Relaxed structures from a DFT study of Cl substituting for Co at the coincidence interface of B20 CoSi(001) with O-terminated α-quartz SiO2(0001)

They can include metastable forms and reference structures, such as a clean host or a free molecule. Learned potentials proposed many of the starting structures, and made any amorphous part.

A slab (Co81O84Si116, net moment 16.2 μB), relaxed in r2SCAN with the first 53 atoms held:
281
Lattice="8.7644 0 0 -4.3822 17.5288 0 0 0 35.24" pbc="T T F"
Si 1.779 1.91 15.223
Si 1.935 6.838 15.227
Si 5.923 9.866 15.174
Si 1.665 12.05 15.224
Si -2.712 14.77 15.237
Si 5.79 0.029 15.268
Si 5.902 5.007 15.296
O 5.599 11.293 15.894
O 2.257 5.487 15.989
O 2.32 0.68 16.086
O -2.026 13.551 16.119
O 5.605 1.396 16.151
O 0.958 2.953 16.174
O -3.425 15.816 16.23
O 1.158 16.252 16.186
O 5.63 6.295 16.271
O 6.083 8.739 16.335
O 1.351 13.187 16.349
O 1.503 8 16.36
O 1.635 10.843 16.373
O 6.093 3.86 16.478
Si -2.283 12.115 17.011
Si 5.41 2.585 17.376
Si 5.689 7.503 17.513
Co 2.191 9.478 17.699
Si 1.246 11.928 17.727
Si 1.324 3.064 17.773
Si 1.353 16.142 17.834
Si -3.097 16.15 17.826
Co 2.169 0.791 17.932
Co 6.529 5.221 17.875
Co 2.159 5.287 17.875
Si 1.224 7.343 17.906
Co -2.199 9.685 18.043
Co 2.145 14.01 18.05
Co 6.538 0.801 18.093
Co -2.212 14.024 18.121
Si -0.047 0.686 18.599
Si -0.047 5.081 18.567
Si -0.059 9.455 18.641
Si 4.325 13.792 18.649
Co 3.506 2.916 18.703
Si 4.292 5.077 18.677
Si 4.324 9.534 18.676
Co -0.844 11.763 18.687
Si 4.316 0.619 18.761
Co 7.871 2.94 18.836
Co -0.959 7.318 18.767
Co 3.523 7.393 18.766
Si -0.055 13.936 18.759
Co 3.342 11.687 18.855
Co -0.933 16.084 18.909
Co 3.48 16.097 18.883
O 3.846 3.489 6.539
O -0.76 5.768 6.503
O 3.688 8.126 6.61
O -0.452 11.113 6.558
O -0.419 16.077 6.576
O 7.138 1.267 6.731
O 3.516 12.85 6.785
O 6.395 2.264 7.753
O 1.089 4.448 7.752
O 1.148 9.533 7.79
O 1.083 14.441 7.928
O 2.404 15.054 7.936
O 2.389 5.027 8.035
Si -0.183 5.532 7.992
Si 3.532 3.784 8.101
Si 3.53 8.798 8.07
O 2.455 10.096 8.081
Si -0.075 10.658 8.058
Si 3.465 13.758 8.116
Si -0.101 15.624 8.088
Si 7.648 1.363 8.268
O 4.851 14.472 8.535
O 0.298 2 8.616
O 4.866 9.467 8.675
O 0.43 6.814 8.754
O -1.314 9.95 8.806
O -1.336 14.918 8.845
O 2.893 2.533 8.914
O 4.758 4.417 8.937
O 7.416 4.907 8.924
O 0.468 11.815 9.041
O 0.447 16.806 9.045
O 3.003 7.64 9.072
O 7.361 0.179 9.311
O 2.984 12.824 9.347
Si 6.142 9.564 9.649
Si -2.714 14.598 9.605
Si 1.508 2.2 9.672
Si 6.117 4.526 9.796
Si 1.614 7.199 9.77
Si 1.657 12.227 10.037
Si 1.663 17.111 10.049
O 6.434 8.153 10.387
O -2.514 13.222 10.433
O 1.642 0.84 10.511
O 6.431 3.107 10.527
O 1.103 8.459 10.646
O 1.171 3.408 10.691
O -3.091 15.754 10.667
O 1.898 5.974 10.784
O 5.81 10.655 10.803
O 2.121 15.774 10.826
O 5.871 5.641 10.95
O 2.116 10.937 10.898
O 5.53 0.691 11.113
O 1.068 13.342 11.062
Si -2.837 12.089 11.519
Si -2.985 17.124 11.494
Si 1.472 4.676 11.626
Si 6.086 7.115 11.561
Si 1.506 9.649 11.634
Si 5.979 2.115 11.724
Si 1.544 14.668 11.844
O 4.733 7.596 12.311
O 4.552 12.43 12.31
O 0.102 4.941 12.45
O 0.129 10.048 12.373
O 4.407 17.284 12.362
O 4.729 2.75 12.512
O -1.695 17.083 12.465
O 2.692 4.418 12.65
O -1.656 12.008 12.641
O 0.272 15.274 12.618
O 7.235 1.897 12.725
O -1.485 7.053 12.67
O 2.619 9.185 12.701
O 2.718 14.289 12.893
Si 8.18 0.796 13.449
Si 3.84 8.402 13.372
Si -0.637 11.011 13.387
Si -0.65 16.327 13.415
Si 3.779 3.597 13.49
Si -0.538 6.01 13.468
Si 3.832 13.283 13.467
O 0.698 1.521 14.087
O 0.284 17.456 14.11
O 0.655 6.79 14.223
O 4.75 9.492 14.163
O 0.442 11.906 14.204
O 4.721 4.651 14.303
O 4.941 14.138 14.266
O -1.427 10.051 14.434
O 3.053 2.633 14.54
O 3.242 7.378 14.456
O 3.068 12.245 14.478
O -1.494 15.452 14.476
O 7.267 0.054 14.585
O 7.304 5.21 14.552
Co 1.256 2.027 20.027
Si 6.486 4.248 20.009
Si 2.152 4.277 20.015
Co 1.27 6.404 20.049
Co 5.628 6.396 20.027
Si 2.131 8.651 20.03
Co 1.222 10.76 19.989
Co 5.63 2.045 20.09
Si 6.492 8.631 20.073
Co 5.621 10.805 20.117
Si -2.296 12.988 20.097
Si 2.104 13.035 20.117
Co -3.17 15.184 20.125
Si -2.281 17.408 20.113
Si 2.134 17.413 20.13
Co 1.235 15.191 20.174
Si 3.489 2.076 20.881
Si 7.881 2.07 20.906
Co 4.389 4.192 20.945
Si -0.876 6.445 20.854
Si 3.497 6.449 20.869
Si -0.915 10.822 20.86
Si 3.479 10.824 20.91
Co 0.031 4.182 20.958
Co 0.006 8.6 20.96
Co 4.381 8.584 20.973
Co 0.002 12.946 21.006
Co 4.343 12.948 21.038
Si -0.919 15.204 20.974
Si 3.483 15.203 20.952
Co 4.379 17.356 21.043
Co 0.008 17.35 21.055
Co 2.195 0.749 22.246
Co 2.199 5.111 22.207
Co 6.578 5.115 22.175
Si 1.321 7.259 22.243
Co -2.226 9.502 22.234
Co 2.189 9.526 22.224
Co 6.58 0.762 22.279
Si 1.328 2.879 22.292
Si 5.688 2.888 22.304
Si 5.699 7.254 22.265
Si 1.285 11.632 22.308
Si 5.682 11.638 22.329
Co -2.221 13.871 22.263
Co 2.17 13.885 22.296
Si -3.079 16.025 22.339
Si 1.292 16.033 22.379
Si -0.06 5.079 23.063
Si 4.334 5.077 23.078
Co -0.932 7.309 23.111
Co 3.455 7.314 23.122
Si 4.32 9.447 23.121
Si -0.094 9.459 23.087
Si -0.097 13.838 23.147
Si -0.055 0.693 23.178
Si 4.307 0.709 23.196
Co 3.478 2.917 23.154
Co 7.81 2.945 23.164
Co -0.948 11.678 23.178
Co 3.401 11.706 23.214
Si 4.291 13.827 23.172
Co -0.948 16.143 23.23
Co 3.397 16.087 23.223
Co 1.278 2.029 24.44
Si 2.143 4.23 24.417
Co 1.263 6.376 24.357
Co 5.661 6.389 24.401
Co 1.27 10.715 24.399
Co -3.179 15.141 24.436
Co 5.651 2.012 24.471
Si 6.555 4.281 24.513
Si 2.164 8.617 24.471
Si 6.519 8.621 24.483
Co 5.588 10.757 24.474
Si -2.29 12.976 24.521
Co 1.218 15.156 24.507
Si 2.122 17.401 24.619
Si 2.096 12.967 24.657
Si -2.265 17.38 24.674
Si 7.925 2.084 25.331
Co 0.022 4.243 25.316
Co 4.431 4.252 25.332
Si -0.864 6.472 25.275
Si 3.556 6.465 25.274
Co 0.012 8.599 25.291
Co -0.068 13.031 25.346
Si -1.056 15.142 25.253
Si 3.512 2.144 25.361
Co 4.39 8.56 25.365
Si 3.448 10.809 25.385
Si -0.82 10.865 25.381
Co 4.347 12.934 25.395
Si 3.539 15.229 25.431
Co 4.356 17.408 25.374
Co 0.001 17.341 25.541
Co 2.205 5.151 26.449
Co 6.624 5.225 26.623
Si 1.297 7.174 26.554
Co -2.176 9.493 26.59
Co 2.254 0.885 26.71
Co 6.568 0.87 26.694
Co 2.197 9.375 26.655
Co -2.294 13.623 26.707
Co 2.115 13.941 26.72
Co 1.181 11.463 26.8
Si 1.302 2.952 26.864
Si 5.734 3.073 26.884
Si 5.708 7.332 26.931
Si 5.685 11.535 26.878
Co -2.761 16.007 26.89
Si 1.477 16.221 27.056
Co -0.267 14.989 27.223
Si 0.023 0.813 27.498
Co 7.91 3.013 27.453
Co 3.465 3.216 27.534
Si 4.473 5.25 27.471
Co 3.372 7.276 27.527
Co -0.75 7.381 27.501
Si 4.358 9.446 27.544
Si -0.071 9.617 27.46
Co 3.465 11.688 27.498
Si 4.344 13.958 27.531
Co 3.61 16.174 27.509
Si 4.473 1.177 27.648
Si 0.028 5.136 27.571
Si -0.313 12.856 27.636
Si -1.031 16.787 28.13
Si 2.444 5.266 28.749
Si 1.409 8.077 28.743

A slab (ClCo80O84Si116, net moment 19 μB), relaxed in r2SCAN with the first 53 atoms held:
281
Lattice="8.7644 0 0 -4.3822 17.5288 0 0 0 35.24" pbc="T T F"
Si 1.779 1.91 15.223
Si 1.935 6.838 15.227
Si 5.923 9.866 15.174
Si 1.665 12.05 15.224
Si -2.712 14.77 15.237
Si 5.79 0.029 15.268
Si 5.902 5.007 15.296
O 5.599 11.293 15.894
O 2.257 5.487 15.989
O 2.32 0.68 16.086
O -2.026 13.551 16.119
O 5.605 1.396 16.151
O 0.958 2.953 16.174
O -3.425 15.816 16.23
O 1.158 16.252 16.186
O 5.63 6.295 16.271
O 6.083 8.739 16.335
O 1.351 13.187 16.349
O 1.503 8 16.36
O 1.635 10.843 16.373
O 6.093 3.86 16.478
Si -2.283 12.115 17.011
Si 5.41 2.585 17.376
Si 5.689 7.503 17.513
Co 2.191 9.478 17.699
Si 1.246 11.928 17.727
Si 1.324 3.064 17.773
Si 1.353 16.142 17.834
Si -3.097 16.15 17.826
Co 2.169 0.791 17.932
Co 6.529 5.221 17.875
Co 2.159 5.287 17.875
Si 1.224 7.343 17.906
Co -2.199 9.685 18.043
Co 2.145 14.01 18.05
Co 6.538 0.801 18.093
Co -2.212 14.024 18.121
Si -0.047 0.686 18.599
Si -0.047 5.081 18.567
Si -0.059 9.455 18.641
Si 4.325 13.792 18.649
Co 3.506 2.916 18.703
Si 4.292 5.077 18.677
Si 4.324 9.534 18.676
Co -0.844 11.763 18.687
Si 4.316 0.619 18.761
Co 7.871 2.94 18.836
Co -0.959 7.318 18.767
Co 3.523 7.393 18.766
Si -0.055 13.936 18.759
Co 3.342 11.687 18.855
Co -0.933 16.084 18.909
Co 3.48 16.097 18.883
O 3.846 3.484 6.539
O -0.757 5.766 6.504
O 3.685 8.123 6.612
O -0.45 11.105 6.557
O -0.426 16.075 6.578
O 7.138 1.265 6.733
O 3.517 12.855 6.784
O 6.395 2.262 7.754
O 1.088 4.446 7.759
O 1.148 9.531 7.797
O 1.084 14.444 7.927
O 2.405 15.057 7.937
O 2.39 5.028 8.03
Si -0.182 5.532 7.994
Si 3.533 3.784 8.101
Si 3.531 8.798 8.072
O 2.456 10.096 8.079
Si -0.074 10.659 8.059
Si 3.467 13.76 8.117
Si -0.101 15.625 8.089
Si 7.649 1.362 8.269
O 4.853 14.474 8.537
O 0.299 1.999 8.615
O 4.867 9.466 8.674
O 0.431 6.815 8.753
O -1.313 9.954 8.812
O 2.893 2.536 8.918
O 4.761 4.419 8.932
O 7.417 4.909 8.928
O -1.334 14.92 8.852
O 0.469 11.821 9.036
O 0.449 16.81 9.043
O 3.004 7.642 9.077
O 7.363 0.179 9.314
O 2.985 12.826 9.348
Si -2.714 14.597 9.608
Si 1.508 2.197 9.673
Si 6.141 9.564 9.651
Si 6.116 4.527 9.796
Si 1.615 7.197 9.772
Si 1.658 12.227 10.036
Si 1.664 17.111 10.049
O 6.434 8.152 10.387
O -2.513 13.217 10.431
O 1.644 0.833 10.505
O 6.429 3.108 10.526
O 1.169 3.401 10.697
O 1.102 8.451 10.654
O -3.091 15.748 10.675
O 1.9 5.966 10.778
O 5.806 10.653 10.807
O 2.119 15.772 10.825
O 2.114 10.932 10.89
O 5.868 5.641 10.95
O 5.53 0.69 11.115
O 1.07 13.338 11.066
Si -2.839 12.088 11.519
Si -2.985 17.123 11.495
Si 1.471 4.673 11.627
Si 6.084 7.115 11.562
Si 1.505 9.648 11.634
Si 5.978 2.115 11.724
Si 1.543 14.667 11.845
O 4.73 7.599 12.31
O 4.55 12.433 12.308
O 0.101 4.943 12.448
O 0.128 10.051 12.37
O 4.406 17.285 12.361
O 4.729 2.75 12.512
O -1.696 17.086 12.467
O -1.659 12.008 12.643
O 0.269 15.274 12.616
O 7.234 1.898 12.725
O 2.689 4.418 12.652
O -1.488 7.054 12.671
O 2.619 9.191 12.704
O 2.717 14.292 12.896
Si 8.179 0.798 13.449
Si 3.838 8.403 13.372
Si -0.638 11.012 13.387
Si -0.651 16.327 13.415
Si 3.778 3.597 13.491
Si -0.539 6.011 13.468
Si 3.831 13.285 13.467
O 0.698 1.522 14.086
O 0.285 17.455 14.109
O 0.655 6.791 14.222
O 4.75 9.492 14.163
O 0.441 11.906 14.204
O 4.721 4.652 14.302
O 4.941 14.138 14.267
O -1.427 10.051 14.434
O 3.054 2.633 14.541
O 3.241 7.379 14.456
O 3.068 12.246 14.477
O -1.494 15.451 14.475
O 7.267 0.054 14.585
O 7.304 5.21 14.551
Co 1.252 2.037 20.02
Si 6.476 4.248 20.007
Si 2.147 4.277 20.017
Co 5.619 6.394 20.035
Si 2.135 8.647 20.028
Co 1.223 10.75 19.992
Co 5.623 2.051 20.084
Co 1.256 6.404 20.055
Si 6.481 8.627 20.07
Co 5.627 10.808 20.119
Si -2.286 12.993 20.101
Si 2.112 13.037 20.115
Co -3.168 15.18 20.126
Si -2.281 17.413 20.117
Si 2.132 17.415 20.126
Co 1.243 15.19 20.169
Si 3.476 2.073 20.88
Si 7.875 2.068 20.901
Co 4.373 4.196 20.945
Si -0.892 6.439 20.86
Si 3.489 6.446 20.877
Si -0.914 10.827 20.861
Si 3.491 10.823 20.907
Co 0.021 4.189 20.966
Co 0.008 8.586 20.968
Co 4.383 8.579 20.978
Co 0.007 12.944 20.991
Co 4.361 12.955 21.047
Si -0.913 15.204 20.967
Si 3.489 15.207 20.953
Co 0.013 17.353 21.035
Co 4.375 17.353 21.034
Co 2.176 5.115 22.22
Co 6.564 5.113 22.182
Co -2.216 9.497 22.233
Co 2.185 9.525 22.21
Co 2.163 0.756 22.25
Co 6.566 0.762 22.272
Si 1.308 2.883 22.293
Si 5.666 2.889 22.29
Si 1.307 7.248 22.269
Si 5.69 7.246 22.281
Si 1.292 11.63 22.296
Si 5.704 11.647 22.331
Co -2.219 13.889 22.277
Co 2.197 13.873 22.287
Si -3.096 16.023 22.358
Si 1.304 16.032 22.364
Si -0.076 5.082 23.088
Si 4.313 5.071 23.092
Co -0.944 7.308 23.133
Co 3.448 7.298 23.137
Si 4.324 9.441 23.124
Si -0.096 9.461 23.095
Si -0.064 13.825 23.114
Si -0.081 0.701 23.161
Si 4.278 0.699 23.159
Co 3.444 2.939 23.153
Co 7.783 2.952 23.157
Co -0.94 11.681 23.178
Co 3.429 11.706 23.195
Si 4.321 13.854 23.194
Co -0.948 16.101 23.185
Co 3.411 16.083 23.217
Co 1.232 2.037 24.44
Co 5.598 2.004 24.429
Co 1.242 6.38 24.412
Co 5.63 6.371 24.422
Si 2.155 8.608 24.442
Co 1.281 10.717 24.386
Si 2.117 4.241 24.489
Si 6.508 4.259 24.527
Si 6.514 8.613 24.515
Co 5.617 10.76 24.459
Co 1.28 15.131 24.485
Co -3.162 15.172 24.523
Si 2.123 12.945 24.613
Si -2.248 13.001 24.561
Si -2.297 17.392 24.567
Si 2.089 17.361 24.63
Si -0.892 15.117 25.175
Si 3.451 2.096 25.304
Si 7.865 2.087 25.305
Co -0.016 4.231 25.334
Co 4.384 4.21 25.348
Si 3.523 6.439 25.32
Si -0.88 6.45 25.316
Co -0.004 8.594 25.289
Co -0.044 13.002 25.319
Co 4.387 8.554 25.352
Si -0.8 10.834 25.403
Si 3.49 10.828 25.365
Co 4.416 12.918 25.386
Co -0.072 17.347 25.449
Co 4.319 17.413 25.358
Si 3.486 15.255 25.489
Co 6.504 0.889 26.619
Co 2.172 5.152 26.58
Co 6.551 5.184 26.621
Si 1.299 7.331 26.63
Co -2.203 9.525 26.614
Co 2.207 9.453 26.555
Co 2.161 0.829 26.665
Co 2.24 13.784 26.676
Co 1.026 11.461 26.847
Co -2.179 13.96 26.757
Si 1.256 2.97 26.886
Si 5.656 7.291 26.941
Si 5.639 3.009 26.996
Si 5.71 11.64 26.954
Co 0.423 15.364 27.082
Si -1.724 16.264 27.108
Co -3.904 16.031 27.304
Si -0.053 0.883 27.428
Co 7.83 2.985 27.445
Si 4.341 0.905 27.496
Co 3.441 3.017 27.48
Si 4.31 5.161 27.529
Co -0.847 7.349 27.493
Co 3.406 7.305 27.495
Si -0.094 9.504 27.515
Si 4.347 9.455 27.533
Co 3.472 11.621 27.518
Si -0.089 5.077 27.592
Si -0.23 13.171 27.602
Si 4.362 13.737 27.574
Si 1.557 6.361 28.748
Si 1.938 10.327 28.786
Si 1.801 12.771 28.755
Cl 0.566 17.017 29.089

A slab (Co81O84Si116, net moment 21.9 μB), relaxed in r2SCAN with the first 53 atoms held:
281
Lattice="8.7644 0 0 -4.3822 17.5288 0 0 0 35.24" pbc="T T F"
Si 1.779 1.91 15.223
Si 1.935 6.838 15.227
Si 5.923 9.866 15.174
Si 1.665 12.05 15.224
Si -2.712 14.77 15.237
Si 5.79 0.029 15.268
Si 5.902 5.007 15.296
O 5.599 11.293 15.894
O 2.257 5.487 15.989
O 2.32 0.68 16.086
O -2.026 13.551 16.119
O 5.605 1.396 16.151
O 0.958 2.953 16.174
O -3.425 15.816 16.23
O 1.158 16.252 16.186
O 5.63 6.295 16.271
O 6.083 8.739 16.335
O 1.351 13.187 16.349
O 1.503 8 16.36
O 1.635 10.843 16.373
O 6.093 3.86 16.478
Si -2.283 12.115 17.011
Si 5.41 2.585 17.376
Si 5.689 7.503 17.513
Co 2.191 9.478 17.699
Si 1.246 11.928 17.727
Si 1.324 3.064 17.773
Si 1.353 16.142 17.834
Si -3.097 16.15 17.826
Co 2.169 0.791 17.932
Co 6.529 5.221 17.875
Co 2.159 5.287 17.875
Si 1.224 7.343 17.906
Co -2.199 9.685 18.043
Co 2.145 14.01 18.05
Co 6.538 0.801 18.093
Co -2.212 14.024 18.121
Si -0.047 0.686 18.599
Si -0.047 5.081 18.567
Si -0.059 9.455 18.641
Si 4.325 13.792 18.649
Co 3.506 2.916 18.703
Si 4.292 5.077 18.677
Si 4.324 9.534 18.676
Co -0.844 11.763 18.687
Si 4.316 0.619 18.761
Co 7.871 2.94 18.836
Co -0.959 7.318 18.767
Co 3.523 7.393 18.766
Si -0.055 13.936 18.759
Co 3.342 11.687 18.855
Co -0.933 16.084 18.909
Co 3.48 16.097 18.883
O 3.844 3.487 6.537
O -0.76 5.768 6.503
O 3.688 8.124 6.611
O -0.451 11.11 6.557
O -0.421 16.074 6.575
O 7.138 1.265 6.731
O 3.516 12.851 6.783
O 6.396 2.263 7.752
O 1.088 4.448 7.752
O 1.149 9.532 7.79
O 1.084 14.441 7.926
O 2.405 15.055 7.936
O 2.389 5.027 8.036
Si -0.183 5.532 7.992
Si 3.532 3.783 8.1
Si 3.531 8.797 8.071
O 2.456 10.095 8.08
Si -0.074 10.657 8.058
Si 3.466 13.757 8.115
Si -0.101 15.623 8.087
Si 7.649 1.362 8.267
O 4.853 14.471 8.534
O 0.299 1.999 8.614
O 4.867 9.466 8.675
O 0.43 6.813 8.754
O -1.313 9.95 8.806
O -1.334 14.917 8.847
O 2.893 2.532 8.914
O 4.759 4.417 8.933
O 7.416 4.907 8.924
O 0.469 11.816 9.04
O 0.448 16.807 9.043
O 3.004 7.639 9.074
O 7.362 0.179 9.312
O 2.985 12.823 9.346
Si 6.142 9.564 9.649
Si -2.714 14.598 9.604
Si 1.508 2.2 9.672
Si 6.116 4.526 9.795
Si 1.614 7.199 9.771
Si 1.658 12.227 10.036
Si 1.663 17.111 10.048
O 6.434 8.153 10.387
O -2.513 13.223 10.434
O 1.641 0.841 10.513
O 6.431 3.107 10.526
O 1.102 8.459 10.645
O 1.171 3.41 10.688
O -3.091 15.755 10.665
O 1.898 5.976 10.786
O 5.81 10.655 10.803
O 2.12 15.774 10.826
O 5.869 5.641 10.949
O 2.116 10.937 10.896
O 5.529 0.691 11.112
O 1.069 13.341 11.062
Si -2.837 12.089 11.519
Si -2.984 17.124 11.494
Si 1.472 4.676 11.626
Si 6.086 7.114 11.561
Si 1.506 9.649 11.633
Si 5.979 2.114 11.723
Si 1.544 14.667 11.844
O 4.734 7.596 12.312
O 4.553 12.43 12.31
O 0.13 10.048 12.373
O 4.409 17.28 12.364
O 4.733 2.749 12.515
O 0.103 4.939 12.451
O -1.693 17.082 12.463
O 2.693 4.416 12.648
O -1.656 12.007 12.642
O 0.273 15.273 12.619
O 7.237 1.894 12.721
O -1.484 7.051 12.669
O 2.62 9.185 12.7
O 2.719 14.289 12.893
Si 8.181 0.795 13.449
Si 3.84 8.401 13.371
Si -0.637 11.011 13.387
Si -0.65 16.326 13.415
Si 3.78 3.596 13.49
Si -0.538 6.008 13.468
Si 3.832 13.283 13.467
O 0.699 1.521 14.087
O 0.284 17.456 14.109
O 0.655 6.79 14.223
O 4.75 9.492 14.163
O 0.442 11.906 14.204
O 4.721 4.652 14.303
O 4.941 14.137 14.267
O -1.427 10.051 14.434
O 3.053 2.633 14.54
O 3.242 7.378 14.456
O 3.068 12.245 14.478
O -1.494 15.452 14.475
O 7.267 0.054 14.585
O 7.304 5.209 14.552
Co 1.255 2.032 20.024
Si 6.486 4.249 20.016
Si 2.152 4.277 20.023
Co 5.628 6.392 20.033
Si 2.131 8.648 20.037
Co 1.227 10.757 19.982
Co 5.628 2.049 20.089
Co 1.268 6.401 20.056
Si 6.49 8.627 20.075
Co 5.62 10.802 20.117
Si -2.293 12.989 20.097
Si 2.103 13.033 20.112
Co -3.168 15.186 20.121
Si -2.281 17.41 20.112
Si 2.133 17.413 20.127
Co 1.238 15.192 20.17
Si -0.91 10.817 20.845
Si 3.484 2.078 20.883
Si 7.882 2.072 20.906
Si -0.88 6.441 20.865
Si 3.496 6.444 20.878
Si 3.476 10.816 20.905
Si 3.487 15.206 20.947
Co 0.03 4.189 20.963
Co 4.383 4.193 20.952
Co 0 8.585 20.959
Co 4.391 8.577 20.981
Co 0 12.945 20.998
Co 4.343 12.95 21.034
Si -0.918 15.201 20.97
Co 0.009 17.349 21.047
Co 4.38 17.355 21.04
Co 2.182 0.755 22.245
Co 2.19 5.114 22.227
Co 6.576 5.112 22.189
Co -2.222 9.513 22.24
Co 2.196 9.512 22.235
Co 6.579 0.757 22.269
Si 1.319 2.885 22.302
Si 5.681 2.888 22.301
Si 5.696 7.242 22.284
Si 1.317 7.252 22.265
Si 1.296 11.623 22.274
Si 5.682 11.644 22.316
Co -2.225 13.874 22.266
Co 2.186 13.884 22.286
Si -3.083 16.022 22.345
Si 1.297 16.032 22.375
Si -0.057 5.083 23.089
Si 4.325 5.069 23.097
Co -0.939 7.306 23.139
Co 3.459 7.293 23.143
Si -0.083 9.441 23.078
Si 4.319 9.437 23.126
Si -0.09 13.831 23.129
Si -0.064 0.706 23.166
Si 4.293 0.698 23.173
Co 3.452 2.929 23.168
Co 7.814 2.953 23.155
Co -0.956 11.67 23.173
Co 3.418 11.713 23.196
Si 4.306 13.848 23.168
Co -0.953 16.096 23.202
Co 3.408 16.096 23.23
Co 5.63 2.014 24.429
Co 1.26 6.384 24.416
Co 5.647 6.374 24.43
Co 1.265 10.731 24.372
Co 1.27 2.022 24.46
Si 2.145 4.242 24.496
Si 6.531 4.257 24.528
Si 2.16 8.611 24.451
Si 6.513 8.601 24.524
Co 5.61 10.753 24.461
Si -2.278 13.015 24.512
Co 1.242 15.12 24.479
Co -3.181 15.16 24.474
Si 2.095 12.962 24.604
Si -2.28 17.368 24.598
Si 2.108 17.367 24.662
Si 3.501 2.067 25.336
Si 7.901 2.091 25.297
Co 0.017 4.236 25.335
Co 4.401 4.218 25.346
Si 3.538 6.44 25.322
Si -0.86 6.453 25.318
Co 0 8.611 25.307
Si -0.831 10.781 25.3
Co -0.116 12.968 25.328
Si -0.897 15.158 25.302
Co 4.388 8.562 25.366
Si 3.46 10.835 25.351
Co 4.398 12.92 25.372
Co -0.068 17.336 25.383
Co 4.353 17.395 25.359
Si 3.54 15.286 25.504
Co 6.576 0.931 26.648
Co 2.201 5.148 26.59
Co 6.581 5.192 26.623
Si 1.321 7.328 26.626
Co -2.191 9.526 26.634
Co 2.211 9.468 26.563
Co 2.286 13.858 26.639
Co 2.22 0.762 26.702
Co -2.263 13.913 26.657
Co 0.99 11.494 26.845
Si 1.31 2.939 26.87
Si 5.67 7.29 26.949
Si 5.56 11.575 26.89
Si 5.688 3.026 26.956
Co 1.333 16.236 27.076
Co -3.576 16.059 27.232
Si -0.019 0.844 27.437
Co 7.887 2.993 27.436
Si 4.451 0.859 27.515
Co 3.495 2.993 27.471
Si 4.337 5.151 27.532
Co 3.419 7.302 27.502
Co -0.828 7.353 27.501
Si -0.017 9.476 27.548
Co 3.412 11.67 27.529
Si -0.989 12.219 27.491
Co 0.127 14.268 27.522
Si -1.232 16.224 27.459
Si -0.053 5.078 27.593
Si 4.317 9.446 27.561
Si 4.357 13.813 27.552
Si 1.626 12.858 28.615
Si 1.581 6.361 28.752
Si 1.917 10.412 28.829
